Relaxed crystal structures

Zr36In18N18F (P-6m2), no spin, relaxed in r2SCAN:
{"group": "P-6m2", "cell": {"a": 9.912, "c": 14.867}, "sites": [["F", "1a", 0, 0, 0], ["In", "3j", 0.8656, 0.1344, 0], ["In", "3j", 0.2194, 0.7806, 0], ["In", "3j", 0.5524, 0.4476, 0], ["Zr", "2g", 0, 0, 0.161], ["Zr", "2h", "1/3", "2/3", 0.1649], ["Zr", "2i", "2/3", "1/3", 0.1646], ["Zr", "12o", 0.3334, -0.0004, 0.1674], ["N", "6n", 0.1098, 0.8902, 0.2495], ["N", "6n", 0.444, 0.556, 0.2508], ["N", "6n", 0.7775, 0.2225, 0.2505], ["Zr", "6n", 0.2221, 0.7779, 0.3338], ["Zr", "6n", 0.5559, 0.4441, 0.3343], ["Zr", "6n", 0.8894, 0.1106, 0.3333], ["In", "1b", 0, 0, 0.5], ["In", "1d", "1/3", "2/3", 0.5], ["In", "1f", "2/3", "1/3", 0.5], ["In", "6m", 0.3331, 0.0003, 0.5]]}

Zr16In8ON7 (P-3m1), no spin, relaxed in r2SCAN:
{"group": "P-3m1", "cell": {"a": 6.576, "c": 14.919}, "sites": [["O", "1a", 0, 0, 0], ["N", "3e", 0.5, 0, 0], ["N", "1b", 0, 0, 0.5], ["N", "3f", 0.5, 0, 0.5], ["Zr", "2d", "1/3", "2/3", 0.084], ["Zr", "6i", 0.1695, 0.8305, 0.9151], ["Zr", "2d", "1/3", "2/3", 0.4163], ["Zr", "6i", 0.1666, 0.8334, 0.5838], ["In", "2d", "1/3", "2/3", 0.7496], ["In", "6i", 0.1666, 0.8334, 0.25]]}
